Relaxed point defects in Cu2ZnSiTe2S2 (C2)

Each is one defect in a periodic cell, named by the atoms that it adds and removes. Nearby atoms may have rearranged, and its site needn't be the most stable one. Unless it was free, the lattice is the bulk crystal's, which may come from another functional.

Rh in place of one Si atom (Cu12RhS12Si5Te12Zn6, atomic moments summing to 0.8 μB), loosely relaxed in r2SCAN:
48
Lattice="-3.7994 8.4027 -5.0499 3.7994 8.4027 5.0499 4.8058 0 -10.0608" pbc="T T T"
S 1.736 9.781 -13.295
Cu 2.456 11.145 -11.677
Cu 2.42 5.569 -11.554
Te 0.544 7.111 -10.761
Zn 4.755 13.867 -10.066
Zn 4.719 8.239 -10.043
Te 2.841 4.275 -9.383
Te 2.782 9.912 -9.405
Cu 0.926 8.309 -8.557
S 5.364 6.976 -8.126
S -0.821 9.762 -8.118
S 5.355 12.58 -8.126
Rh 3.611 0.369 -7.528
Si 3.611 5.83 -7.532
Si 3.61 11.411 -7.531
S 1.856 6.972 -6.934
S 1.865 12.582 -6.943
Cu 0.058 11.23 -6.578
Cu 0.045 5.601 -6.549
Cu 6.29 8.319 -6.501
Te 4.383 4.274 -5.683
Te -1.842 7.089 -5.683
Te 4.435 9.918 -5.651
Zn 2.375 2.626 -4.998
Zn 2.487 8.245 -5.021
Zn 2.468 13.854 -4.997
Te 0.451 4.32 -4.359
Te 0.534 9.918 -4.419
Te 6.674 7.117 -4.3
Cu 4.796 5.571 -3.516
Cu -1.314 8.419 -3.549
Cu 4.77 11.152 -3.375
S 2.995 6.965 -3.071
S 2.977 12.562 -3.065
Si 1.207 0.228 -2.5
Si 1.207 5.842 -2.5
Si 1.207 11.424 -2.499
S -0.583 6.963 -1.933
S -0.563 12.563 -1.93
S 5.486 9.78 -1.764
Cu 3.729 8.417 -1.453
Te 1.97 4.327 -0.638
Te 1.875 9.913 -0.584
Zn 0.05 2.631 -0.001
Te 4.262 7.088 0.681
Cu 2.376 5.609 1.558
Cu 2.359 11.229 1.574
S 3.237 9.765 3.12

Tl in place of one Zn atom (Cu12S12Si6Te12TlZn5, charge +1), loosely relaxed in r2SCAN:
48
Lattice="-3.7994 8.4027 -5.0499 3.7994 8.4027 5.0499 4.8058 0 -10.0608" pbc="T T T"
S 1.631 9.657 -13.011
Cu 2.427 5.608 -11.633
Cu 2.459 11.178 -11.537
Te 0.554 7.08 -10.68
Te 2.671 4.429 -9.356
Te 2.85 9.882 -9.379
Cu 0.951 8.384 -8.509
S -0.844 9.77 -8.162
S 5.365 6.948 -8.144
S 5.386 12.567 -8.142
Si 3.586 0.178 -7.495
Si 3.598 5.874 -7.483
Si 3.631 11.426 -7.547
S 1.866 12.555 -6.974
S 1.83 6.995 -6.921
Cu 0.04 5.587 -6.577
Cu 6.225 8.331 -6.555
Cu 0.091 11.141 -6.598
Te 4.371 4.302 -5.671
Te -1.844 7.098 -5.714
Te 4.395 9.909 -5.678
Zn 2.406 2.66 -5.031
Zn 2.41 8.308 -5.032
Zn 2.411 13.799 -5.033
Te 0.439 4.301 -4.393
Te 0.419 9.905 -4.381
Te 6.657 7.098 -4.349
Cu 4.774 5.587 -3.487
Cu -1.415 8.33 -3.507
Cu 4.727 11.145 -3.462
S 2.983 6.995 -3.141
S 2.946 12.554 -3.089
Si 1.225 0.178 -2.568
Si 1.214 5.873 -2.58
Si 1.181 11.426 -2.515
S -0.552 6.949 -1.918
S 5.654 9.769 -1.898
S -0.576 12.565 -1.921
Cu 3.857 8.384 -1.551
Te 2.142 4.426 -0.707
Te 1.961 9.884 -0.68
Tl 0.004 2.688 -0.001
Zn 0.004 8.253 -0.001
Zn 0.003 13.847 -0.002
Te 4.263 7.077 0.617
Cu 2.352 11.179 1.479
Cu 2.385 5.608 1.569
S 3.18 9.657 2.95

Tl in place of one Zn atom (Cu12S12Si6Te12TlZn5, charge -1), loosely relaxed in r2SCAN:
48
Lattice="-3.7994 8.4027 -5.0499 3.7994 8.4027 5.0499 4.8058 0 -10.0608" pbc="T T T"
S 1.739 9.5 -12.531
Si -0.14 8.549 -12.371
Cu 2.507 5.581 -11.565
Cu 2.492 11.358 -11.453
Te 0.522 6.912 -10.588
Te 2.84 4.374 -9.322
Te 2.879 9.919 -9.349
Cu 0.945 8.397 -8.554
S -0.871 9.764 -8.203
S 5.337 6.963 -8.126
S 5.361 12.627 -8.114
Si 3.55 5.888 -7.524
Si 3.64 11.429 -7.516
S 1.844 12.536 -7.016
S 1.82 7.061 -6.91
Cu 0.004 5.676 -6.569
Cu 0.006 11.208 -6.644
Cu 6.233 8.349 -6.549
Te -1.899 7.179 -5.75
Te 4.342 4.373 -5.646
Te 4.427 9.952 -5.63
Zn 2.409 2.691 -5.032
Zn 2.405 8.358 -5.032
Zn 2.41 13.665 -5.032
Te 0.471 4.371 -4.417
Te 0.383 9.952 -4.43
Te 6.712 7.178 -4.314
Cu 4.807 5.678 -3.491
Cu -1.424 8.348 -3.514
Cu 4.807 11.209 -3.418
S 2.989 7.063 -3.153
S 2.969 12.536 -3.045
Si 1.261 5.887 -2.538
Si 1.173 11.429 -2.547
S -0.526 6.964 -1.938
S 5.683 9.763 -1.858
S -0.547 12.626 -1.946
Cu 3.866 8.398 -1.509
Te 1.977 4.376 -0.738
Te 1.932 9.921 -0.712
Tl 0.006 2.113 -0.004
Zn 0.003 8.252 -0.002
Zn 0.008 13.882 -0.001
Te 4.293 6.912 0.526
Cu 2.32 11.36 1.394
Cu 2.308 5.583 1.508
Si 4.952 8.548 2.309
S 3.071 9.496 2.465

Tl in place of one Zn atom (Cu12S12Si6Te12TlZn5, atomic moments summing to 0.7 μB), loosely relaxed in r2SCAN:
48
Lattice="-3.7994 8.4027 -5.0499 3.7994 8.4027 5.0499 4.8058 0 -10.0608" pbc="T T T"
S 1.675 9.582 -12.808
Cu 2.475 5.593 -11.614
Cu 2.468 11.242 -11.484
Te 0.538 7.002 -10.644
Tl 4.795 2.494 -10.058
Te 2.864 9.883 -9.359
Te 2.728 4.416 -9.333
Cu 0.943 8.383 -8.524
S -0.856 9.766 -8.187
S 5.34 6.948 -8.132
S 5.387 12.585 -8.136
Si 3.556 5.884 -7.495
Si 3.648 11.421 -7.535
Si 3.62 0.166 -7.414
S 1.869 12.54 -6.995
S 1.818 7.039 -6.893
Cu 0.012 5.631 -6.572
Cu 6.225 8.322 -6.554
Cu 0.055 11.166 -6.63
Te 4.356 4.334 -5.663
Te -1.877 7.139 -5.734
Te 4.428 9.93 -5.652
Zn 2.41 2.678 -5.032
Zn 2.408 8.358 -5.031
Zn 2.407 13.74 -5.032
Te 0.459 4.332 -4.403
Te 0.388 9.928 -4.409
Te 6.689 7.138 -4.328
Cu 4.8 5.629 -3.489
Cu -1.414 8.322 -3.507
Cu 4.759 11.168 -3.433
S 2.995 7.038 -3.167
S 2.944 12.54 -3.067
Si 1.191 0.165 -2.647
Si 1.252 5.888 -2.573
Si 1.165 11.422 -2.528
S -0.53 6.949 -1.929
S 5.667 9.767 -1.876
S -0.574 12.585 -1.925
Cu 3.868 8.386 -1.537
Te 2.102 4.432 -0.733
Te 1.948 9.886 -0.702
Zn 0.004 8.245 -0.001
Zn 0.004 13.862 -0.001
Te 4.274 7.001 0.581
Cu 2.346 11.244 1.422
Cu 2.336 5.594 1.556
S 3.136 9.582 2.747

Ni in place of one Si atom (Cu12NiS12Si5Te12Zn6, charge -2, atomic moments summing to 1.7 μB), relaxed in r2SCAN:
48
Lattice="-3.7994 8.4027 -5.0499 3.7994 8.4027 5.0499 4.8058 0 -10.0608" pbc="T T T"
S 1.761 9.752 -13.224
Cu 2.471 11.181 -11.643
Cu 2.4 5.581 -11.536
Te 0.539 7.151 -10.805
Zn 4.713 8.243 -10.057
Zn 4.724 13.924 -10.037
Te 2.875 4.233 -9.407
Te 2.775 9.913 -9.399
Cu 0.924 8.304 -8.57
S -0.842 9.767 -8.166
S 5.344 6.96 -8.141
S 5.36 12.575 -8.128
Ni 3.609 0.467 -7.545
Si 3.607 5.787 -7.546
Si 3.606 11.431 -7.546
S 1.869 6.959 -6.951
S 1.852 12.576 -6.961
Cu 0.058 5.583 -6.585
Cu 0.062 11.184 -6.59
Cu 6.289 8.305 -6.521
Te 4.338 4.237 -5.682
Te -1.824 7.088 -5.714
Te 4.437 9.916 -5.692
Zn 2.319 2.576 -5.122
Zn 2.489 13.926 -5.054
Zn 2.499 8.245 -5.036
Te 0.427 4.307 -4.375
Te 0.536 9.898 -4.412
Te 6.677 7.153 -4.286
Cu 4.816 5.584 -3.552
Cu -1.318 8.362 -3.542
Cu 4.742 11.179 -3.446
S 2.978 6.937 -3.102
S 2.952 12.577 -3.109
Si 1.204 0.231 -2.516
Si 1.204 5.824 -2.515
Si 1.205 11.434 -2.514
S -0.572 6.937 -1.93
S 5.454 9.75 -1.867
S -0.544 12.577 -1.921
Cu 3.726 8.361 -1.489
Te 1.982 4.306 -0.655
Te 1.872 9.895 -0.618
Zn 0.091 2.574 0.088
Te 4.23 7.088 0.683
Cu 2.349 5.582 1.555
Cu 2.345 11.184 1.559
S 3.249 9.766 3.134

Ni in place of one Si atom (Cu12NiS12Si5Te12Zn6, atomic moments summing to 1.7 μB), loosely relaxed in r2SCAN:
48
Lattice="-3.7994 8.4027 -5.0499 3.7994 8.4027 5.0499 4.8058 0 -10.0608" pbc="T T T"
S 1.635 9.764 -13.211
Cu 2.47 11.169 -11.669
Cu 2.432 5.569 -11.562
Te 0.553 7.094 -10.757
Zn 4.749 8.244 -10.069
Zn 4.766 13.886 -10.07
Zn 4.832 2.589 -10.014
Te 2.842 4.273 -9.391
Te 2.811 9.912 -9.41
Cu 0.948 8.324 -8.564
S 5.36 6.963 -8.151
S -0.83 9.755 -8.156
S 5.362 12.58 -8.133
Ni 3.606 0.298 -7.545
Si 3.606 5.822 -7.546
Si 3.607 11.418 -7.546
S 1.851 12.579 -6.957
S 1.854 6.964 -6.941
Cu 0.035 5.593 -6.55
Cu 0.06 11.205 -6.591
Cu 6.267 8.322 -6.528
Te 4.371 4.274 -5.7
Te -1.834 7.109 -5.69
Te 4.404 9.911 -5.683
Zn 2.383 2.589 -5.08
Zn 2.464 8.245 -5.022
Zn 2.45 13.884 -5.021
Te 0.455 4.288 -4.381
Te 0.497 9.903 -4.405
Te 6.66 7.093 -4.333
Cu 4.78 5.569 -3.529
Cu -1.392 8.437 -3.516
Cu 4.743 11.167 -3.424
S 2.982 6.953 -3.082
S 2.962 12.581 -3.088
Si 1.205 0.222 -2.516
Si 1.203 5.807 -2.515
Si 1.204 11.434 -2.514
S -0.576 6.953 -1.949
S 5.576 9.763 -1.88
S -0.554 12.581 -1.94
Cu 3.797 8.434 -1.514
Te 1.953 4.287 -0.649
Te 1.911 9.903 -0.623
Te 4.243 7.108 0.662
Cu 2.373 5.593 1.521
Cu 2.348 11.208 1.563
S 3.239 9.754 3.124

Ni in place of one Si atom (Cu12NiS12Si5Te12Zn6, charge +2), loosely relaxed in r2SCAN:
48
Lattice="-3.7994 8.4027 -5.0499 3.7994 8.4027 5.0499 4.8058 0 -10.0608" pbc="T T T"
S 1.576 9.766 -13.224
Cu 2.443 11.155 -11.693
Cu 2.418 5.568 -11.585
Te 0.541 7.089 -10.803
Zn 4.767 8.241 -10.065
Zn 4.753 13.842 -10.085
Te 2.807 4.288 -9.393
Te 2.805 9.906 -9.437
Cu 0.934 8.331 -8.602
S -0.83 9.751 -8.16
S 5.372 6.969 -8.133
S 5.352 12.568 -8.138
Ni 3.601 0.271 -7.544
Si 3.601 5.843 -7.549
Si 3.599 11.397 -7.549
S 1.827 6.966 -6.967
S 1.846 12.57 -6.956
Cu 0.015 5.601 -6.552
Cu 0.042 11.217 -6.598
Cu 6.264 8.331 -6.493
Te 4.387 4.286 -5.705
Te -1.864 7.107 -5.662
Te 4.392 9.908 -5.659
Zn 2.384 2.619 -5.047
Zn 2.427 8.24 -5.038
Zn 2.453 13.846 -5.012
Te 0.448 4.301 -4.39
Te 0.474 9.911 -4.415
Te 6.664 7.092 -4.29
Cu 4.783 5.569 -3.512
Cu -1.425 8.471 -3.503
Cu 4.755 11.153 -3.404
S 2.983 6.964 -3.088
S 2.966 12.574 -3.083
Si 1.198 0.217 -2.519
Si 1.197 5.811 -2.517
Si 1.197 11.422 -2.518
S -0.59 6.962 -1.951
S -0.572 12.573 -1.956
S 5.626 9.764 -1.873
Cu 3.819 8.472 -1.53
Te 1.948 4.299 -0.647
Te 1.918 9.911 -0.62
Zn 0.008 2.62 0.012
Te 4.258 7.104 0.629
Cu 2.375 5.6 1.514
Cu 2.352 11.217 1.563
S 3.225 9.75 3.124

Ni in place of one Si atom (Cu12NiS12Si5Te12Zn6, charge -4), loosely relaxed in r2SCAN:
48
Lattice="-3.7994 8.4027 -5.0499 3.7994 8.4027 5.0499 4.8058 0 -10.0608" pbc="T T T"
S 1.701 9.752 -13.101
Cu 2.522 11.231 -11.639
Cu 2.369 5.626 -11.505
Te 0.514 7.197 -10.777
Zn 4.709 8.233 -10.047
Zn 4.682 13.948 -10.03
Zn 4.886 2.514 -9.863
Te 2.884 4.245 -9.398
Te 2.799 9.922 -9.384
Cu 0.945 8.287 -8.544
S -0.833 9.76 -8.157
S 5.336 6.969 -8.118
S 5.39 12.599 -8.118
Si 3.61 5.772 -7.527
Si 3.618 11.458 -7.541
Ni 3.572 0.528 -7.444
S 1.874 6.951 -6.928
S 1.848 12.6 -6.947
Cu 0.062 11.194 -6.57
Cu 0.054 5.576 -6.519
Cu 6.289 8.292 -6.479
Te 4.362 4.261 -5.662
Te -1.82 7.101 -5.685
Te 4.417 9.928 -5.691
Zn 2.495 2.388 -5.281
Zn 2.5 8.247 -5.026
Zn 2.54 13.931 -5.028
Te 0.53 4.242 -4.379
Te 0.529 9.877 -4.405
Te 6.713 7.208 -4.238
Cu 4.848 5.634 -3.544
Cu -1.38 8.389 -3.49
Cu 4.695 11.244 -3.464
S 2.972 6.948 -3.096
S 2.921 12.609 -3.077
Si 1.211 0.23 -2.5
Si 1.196 5.817 -2.525
Si 1.199 11.435 -2.501
S 5.405 9.741 -1.976
S -0.577 6.942 -1.924
S -0.521 12.617 -1.926
Cu 3.721 8.354 -1.484
Te 1.949 4.293 -0.647
Te 1.854 9.882 -0.587
Te 4.245 7.098 0.689
Cu 2.343 5.605 1.537
Cu 2.391 11.205 1.562
S 3.264 9.772 3.162

Ni in place of one Si atom (Cu12NiS12Si5Te12Zn6, charge -3, atomic moments summing to 0.9 μB), relaxed in r2SCAN:
48
Lattice="-3.7994 8.4027 -5.0499 3.7994 8.4027 5.0499 4.8058 0 -10.0608" pbc="T T T"
S 1.76 9.745 -13.185
Cu 2.483 11.191 -11.64
Cu 2.37 5.612 -11.519
Te 0.528 7.197 -10.775
Zn 4.687 8.242 -10.062
Zn 4.695 13.945 -10.046
Zn 4.877 2.525 -9.927
Te 2.88 4.223 -9.413
Te 2.765 9.924 -9.39
Cu 0.934 8.296 -8.536
S 5.326 6.952 -8.159
S -0.842 9.772 -8.156
S 5.359 12.603 -8.127
Ni 3.599 0.472 -7.542
Si 3.602 5.768 -7.544
Si 3.603 11.456 -7.543
S 1.848 12.605 -6.959
S 1.879 6.951 -6.927
Cu 0.057 5.58 -6.566
Cu 6.274 8.296 -6.551
Cu 0.064 11.202 -6.578
Te 4.329 4.224 -5.675
Te -1.827 7.094 -5.718
Te 4.44 9.922 -5.697
Zn 2.335 2.522 -5.159
Zn 2.518 8.241 -5.025
Zn 2.514 13.946 -5.039
Te 0.455 4.288 -4.37
Te 0.547 9.887 -4.415
Te 6.68 7.194 -4.312
Cu 4.837 5.611 -3.569
Cu -1.329 8.365 -3.543
Cu 4.728 11.19 -3.451
S 2.982 6.937 -3.092
S 2.942 12.58 -3.099
Si 1.2 0.241 -2.512
Si 1.2 5.826 -2.514
Si 1.201 11.432 -2.514
S -0.581 6.937 -1.935
S 5.441 9.745 -1.9
S -0.539 12.581 -1.926
Cu 3.725 8.362 -1.481
Te 1.949 4.292 -0.657
Te 1.852 9.887 -0.611
Te 4.229 7.094 0.694
Cu 2.341 5.582 1.545
Cu 2.338 11.201 1.552
S 3.243 9.773 3.132

Ni in place of one Si atom (Cu12NiS12Si5Te12Zn6, charge -1, atomic moments summing to 2.5 μB), loosely relaxed in r2SCAN:
48
Lattice="-3.7994 8.4027 -5.0499 3.7994 8.4027 5.0499 4.8058 0 -10.0608" pbc="T T T"
S 1.658 9.774 -13.202
Cu 2.467 11.184 -11.654
Cu 2.425 5.567 -11.558
Te 0.546 7.093 -10.757
Zn 4.744 8.243 -10.063
Zn 4.763 13.883 -10.061
Te 2.862 4.269 -9.4
Te 2.809 9.906 -9.407
Cu 0.94 8.321 -8.568
S -0.837 9.761 -8.162
S 5.356 6.962 -8.143
S 5.365 12.567 -8.134
Ni 3.606 0.309 -7.546
Si 3.607 5.806 -7.545
Si 3.605 11.422 -7.547
S 1.847 12.567 -6.956
S 1.858 6.962 -6.948
Cu 0.041 5.594 -6.558
Cu 0.052 11.19 -6.589
Cu 6.274 8.323 -6.524
Te 4.353 4.271 -5.692
Te -1.838 7.106 -5.698
Te 4.404 9.909 -5.687
Zn 2.356 2.594 -5.097
Zn 2.471 8.242 -5.027
Zn 2.455 13.881 -5.031
Te 0.445 4.299 -4.373
Te 0.505 9.903 -4.402
Te 6.667 7.09 -4.335
Cu 4.786 5.567 -3.533
Cu -1.383 8.422 -3.518
Cu 4.748 11.183 -3.438
S 2.981 6.953 -3.086
S 2.961 12.58 -3.094
Si 1.203 0.228 -2.515
Si 1.203 5.82 -2.516
Si 1.205 11.438 -2.514
S -0.575 6.954 -1.942
S 5.553 9.774 -1.888
S -0.553 12.58 -1.935
Cu 3.787 8.422 -1.51
Te 1.966 4.3 -0.657
Te 1.901 9.905 -0.627
Zn 0.057 2.594 0.066
Te 4.247 7.102 0.666
Cu 2.368 5.593 1.53
Cu 2.355 11.192 1.558
S 3.245 9.764 3.132

Ni in place of one Si atom (Cu12NiS12Si5Te12Zn6, charge +1, atomic moments summing to 0.9 μB), loosely relaxed in r2SCAN:
48
Lattice="-3.7994 8.4027 -5.0499 3.7994 8.4027 5.0499 4.8058 0 -10.0608" pbc="T T T"
S 1.625 9.748 -13.21
Cu 2.464 11.168 -11.692
Cu 2.421 5.569 -11.572
Te 0.55 7.102 -10.759
Zn 4.755 8.236 -10.071
Zn 4.761 13.872 -10.073
Zn 4.819 2.591 -10.016
Te 2.835 4.285 -9.387
Te 2.818 9.914 -9.431
Cu 0.963 8.334 -8.575
S 5.369 6.967 -8.151
S -0.823 9.751 -8.158
S 5.359 12.578 -8.139
Ni 3.607 0.281 -7.545
Si 3.607 5.836 -7.545
Si 3.607 11.405 -7.545
S 1.854 12.578 -6.953
S 1.845 6.967 -6.941
Cu 0.053 11.217 -6.597
Cu 0.026 5.593 -6.548
Cu 6.252 8.333 -6.516
Te 4.379 4.284 -5.704
Te -1.849 7.106 -5.68
Te 4.396 9.913 -5.659
Zn 2.393 2.59 -5.076
Zn 2.458 8.236 -5.02
Zn 2.452 13.87 -5.019
Te 0.46 4.284 -4.385
Te 0.497 9.906 -4.414
Te 6.666 7.104 -4.331
Cu 4.794 5.571 -3.52
Cu -1.387 8.447 -3.515
Cu 4.751 11.169 -3.399
S 2.988 6.951 -3.077
S 2.966 12.582 -3.088
Si 1.204 0.223 -2.516
Si 1.204 5.798 -2.515
Si 1.204 11.426 -2.515
S -0.58 6.951 -1.953
S 5.588 9.748 -1.882
S -0.557 12.582 -1.942
Cu 3.794 8.448 -1.515
Te 1.948 4.285 -0.645
Te 1.91 9.907 -0.615
Te 4.255 7.106 0.648
Cu 2.382 5.593 1.52
Cu 2.355 11.218 1.568
S 3.231 9.75 3.127

Co in place of one Si atom (CoCu12S12Si5Te12Zn6, charge -1, atomic moments summing to 1.9 μB), relaxed in r2SCAN:
48
Lattice="-3.7994 8.4027 -5.0499 3.7994 8.4027 5.0499 4.8058 0 -10.0608" pbc="T T T"
S 1.668 9.773 -13.203
Cu 2.47 11.185 -11.655
Cu 2.424 5.577 -11.548
Te 0.558 7.103 -10.711
Zn 4.732 8.249 -10.075
Zn 4.753 13.896 -10.076
Te 2.862 4.255 -9.395
Te 2.784 9.92 -9.416
Cu 0.949 8.328 -8.525
S 5.349 6.96 -8.172
S -0.831 9.764 -8.153
S 5.357 12.594 -8.132
Co 3.607 0.274 -7.546
Si 3.607 5.818 -7.545
Si 3.607 11.427 -7.546
S 1.857 12.593 -6.958
S 1.865 6.96 -6.919
Cu 0.044 5.584 -6.561
Cu 6.264 8.326 -6.565
Cu 0.071 11.206 -6.591
Te 4.354 4.255 -5.695
Te -1.826 7.104 -5.7
Te 4.429 9.92 -5.675
Zn 2.354 2.576 -5.091
Zn 2.481 8.249 -5.017
Zn 2.457 13.897 -5.014
Te 0.447 4.292 -4.375
Te 6.654 7.102 -4.378
Te 0.501 9.892 -4.416
Cu 4.79 5.576 -3.541
Cu -1.384 8.412 -3.527
Cu 4.744 11.185 -3.437
S 2.983 6.95 -3.084
S 2.949 12.57 -3.089
Si 1.204 0.229 -2.516
Si 1.204 5.822 -2.516
Si 1.204 11.419 -2.516
S -0.575 6.951 -1.947
S 5.546 9.772 -1.889
S -0.541 12.57 -1.941
Cu 3.792 8.413 -1.505
Te 1.963 4.294 -0.655
Te 1.907 9.892 -0.616
Zn 0.058 2.578 0.06
Te 4.231 7.105 0.669
Cu 2.365 5.584 1.531
Cu 2.336 11.205 1.562
S 3.239 9.763 3.123

Co in place of one Si atom (CoCu12S12Si5Te12Zn6, charge +1, atomic moments summing to 1.9 μB), loosely relaxed in r2SCAN:
48
Lattice="-3.7994 8.4027 -5.0499 3.7994 8.4027 5.0499 4.8058 0 -10.0608" pbc="T T T"
S 1.614 9.775 -13.214
Cu 2.454 11.163 -11.673
Cu 2.414 5.581 -11.568
Te 0.539 7.101 -10.699
Zn 4.761 8.25 -10.067
Zn 4.744 13.854 -10.089
Te 2.832 4.277 -9.393
Te 2.802 9.919 -9.425
Cu 0.959 8.356 -8.526
S 5.367 6.958 -8.165
S -0.826 9.761 -8.157
S 5.358 12.596 -8.137
Co 3.607 0.215 -7.545
Si 3.607 5.833 -7.545
Si 3.605 11.425 -7.546
S 1.854 12.597 -6.952
S 1.847 6.959 -6.927
Cu 0.022 5.593 -6.556
Cu 6.256 8.356 -6.567
Cu 0.067 11.208 -6.601
Te 4.38 4.276 -5.7
Te -1.854 7.102 -5.674
Te 4.412 9.92 -5.668
Zn 2.378 2.612 -5.068
Zn 2.454 8.248 -5.022
Zn 2.471 13.851 -5
Te 0.441 4.291 -4.381
Te 6.675 7.1 -4.392
Te 0.472 9.895 -4.415
Cu 4.799 5.58 -3.523
Cu -1.423 8.433 -3.497
Cu 4.76 11.161 -3.42
S 2.985 6.947 -3.085
S 2.961 12.559 -3.077
Si 1.203 0.22 -2.517
Si 1.203 5.812 -2.515
Si 1.204 11.408 -2.515
S -0.553 12.56 -1.951
S -0.578 6.948 -1.943
S 5.599 9.776 -1.877
Cu 3.83 8.433 -1.534
Te 1.969 4.293 -0.65
Te 1.937 9.896 -0.615
Zn 0.031 2.612 0.037
Te 4.263 7.098 0.641
Cu 2.387 5.593 1.527
Cu 2.341 11.209 1.572
S 3.234 9.762 3.127

Co in place of one Si atom (CoCu12S12Si5Te12Zn6, charge -3, atomic moments summing to 1.9 μB), loosely relaxed in r2SCAN:
48
Lattice="-3.7994 8.4027 -5.0499 3.7994 8.4027 5.0499 4.8058 0 -10.0608" pbc="T T T"
S 1.789 9.766 -13.203
Cu 2.485 11.201 -11.64
Cu 2.382 5.592 -11.517
Te 0.526 7.163 -10.797
Zn 4.696 8.241 -10.057
Zn 4.699 13.93 -10.041
Te 2.897 4.216 -9.41
Te 2.766 9.916 -9.397
Cu 0.929 8.278 -8.559
S 5.334 6.949 -8.157
S -0.838 9.766 -8.169
S 5.362 12.582 -8.123
Co 3.607 0.494 -7.545
Si 3.607 5.767 -7.546
Si 3.606 11.435 -7.545
S 1.851 12.582 -6.967
S 1.88 6.949 -6.935
Cu 0.057 5.584 -6.579
Cu 0.062 11.187 -6.591
Cu 6.285 8.277 -6.531
Te 4.319 4.219 -5.68
Te -1.831 7.091 -5.716
Te 4.448 9.915 -5.694
Zn 2.306 2.55 -5.15
Zn 2.517 8.241 -5.034
Zn 2.514 13.927 -5.049
Te 0.438 4.308 -4.366
Te 0.555 9.889 -4.42
Te 6.687 7.165 -4.293
Cu 4.832 5.594 -3.571
Cu -1.313 8.361 -3.545
Cu 4.728 11.2 -3.453
S 2.987 6.938 -3.1
S 2.938 12.58 -3.101
Si 1.204 0.239 -2.516
Si 1.203 5.838 -2.516
Si 1.204 11.43 -2.514
S -0.58 6.938 -1.93
S 5.425 9.766 -1.888
S -0.53 12.581 -1.928
Cu 3.723 8.36 -1.485
Te 1.969 4.308 -0.665
Te 1.852 9.887 -0.611
Zn 0.104 2.547 0.117
Te 4.238 7.089 0.685
Cu 2.351 5.583 1.548
Cu 2.344 11.187 1.561
S 3.246 9.765 3.137

Co in place of one Si atom (CoCu12S12Si5Te12Zn6, charge -2, atomic moments summing to 2.7 μB), loosely relaxed in r2SCAN:
48
Lattice="-3.7994 8.4027 -5.0499 3.7994 8.4027 5.0499 4.8058 0 -10.0608" pbc="T T T"
S 1.698 9.795 -13.192
Cu 2.479 11.209 -11.637
Cu 2.416 5.574 -11.543
Te 0.546 7.103 -10.726
Zn 4.725 8.248 -10.07
Zn 4.75 13.895 -10.057
Te 2.889 4.234 -9.411
Te 2.782 9.915 -9.409
Cu 0.942 8.318 -8.536
S 5.341 6.957 -8.163
S -0.84 9.768 -8.161
S 5.362 12.575 -8.13
Co 3.606 0.302 -7.546
Si 3.607 5.787 -7.546
Si 3.607 11.427 -7.546
S 1.851 12.575 -6.961
S 1.873 6.958 -6.928
Cu 0.05 5.591 -6.566
Cu 6.271 8.317 -6.554
Cu 0.06 11.185 -6.588
Te 4.325 4.235 -5.68
Te -1.827 7.104 -5.705
Te 4.432 9.916 -5.683
Zn 2.323 2.583 -5.112
Zn 2.488 8.249 -5.022
Zn 2.467 13.893 -5.035
Te 0.433 4.308 -4.367
Te 6.667 7.101 -4.364
Te 0.506 9.891 -4.409
Cu 4.798 5.573 -3.548
Cu -1.384 8.397 -3.524
Cu 4.734 11.208 -3.454
S 2.986 6.951 -3.091
S 2.943 12.579 -3.094
Si 1.204 0.235 -2.515
Si 1.204 5.84 -2.515
Si 1.204 11.422 -2.515
S -0.578 6.951 -1.94
S 5.515 9.794 -1.9
S -0.535 12.579 -1.936
Cu 3.79 8.397 -1.506
Te 1.976 4.308 -0.662
Te 1.901 9.89 -0.621
Zn 0.085 2.583 0.08
Te 4.237 7.104 0.675
Cu 2.361 5.591 1.536
Cu 2.347 11.184 1.559
S 3.247 9.767 3.131

Co in place of one Si atom (CoCu12S12Si5Te12Zn6, atomic moments summing to 1.1 μB), loosely relaxed in r2SCAN:
48
Lattice="-3.7994 8.4027 -5.0499 3.7994 8.4027 5.0499 4.8058 0 -10.0608" pbc="T T T"
S 1.653 9.773 -13.19
Cu 2.476 11.187 -11.669
Cu 2.417 5.577 -11.558
Te 0.553 7.103 -10.713
Zn 4.739 8.246 -10.079
Zn 4.749 13.892 -10.063
Zn 4.845 2.579 -10.005
Te 2.854 4.253 -9.399
Te 2.789 9.92 -9.422
Cu 0.962 8.335 -8.531
S 5.354 6.959 -8.173
S -0.827 9.76 -8.156
S 5.36 12.589 -8.134
Co 3.607 0.253 -7.545
Si 3.607 5.824 -7.547
Si 3.607 11.422 -7.547
S 1.855 12.589 -6.957
S 1.861 6.961 -6.919
Cu 0.032 5.588 -6.558
Cu 6.253 8.334 -6.561
Cu 0.063 11.212 -6.595
Te 4.36 4.255 -5.696
Te -1.836 7.105 -5.685
Te 4.425 9.921 -5.671
Zn 2.368 2.58 -5.087
Zn 2.474 8.246 -5.011
Zn 2.46 13.892 -5.026
Te 0.453 4.286 -4.383
Te 6.658 7.104 -4.377
Te 0.489 9.895 -4.415
Cu 4.797 5.574 -3.534
Cu -1.396 8.425 -3.505
Cu 4.737 11.186 -3.424
S 2.987 6.94 -3.081
S 2.949 12.581 -3.097
Si 1.205 0.23 -2.514
Si 1.205 5.806 -2.514
Si 1.205 11.42 -2.515
S -0.578 6.941 -1.949
S 5.561 9.773 -1.901
S -0.54 12.58 -1.933
Cu 3.804 8.425 -1.524
Te 1.957 4.285 -0.647
Te 1.918 9.895 -0.614
Te 4.243 7.108 0.656
Cu 2.378 5.587 1.529
Cu 2.346 11.214 1.566
S 3.235 9.76 3.125
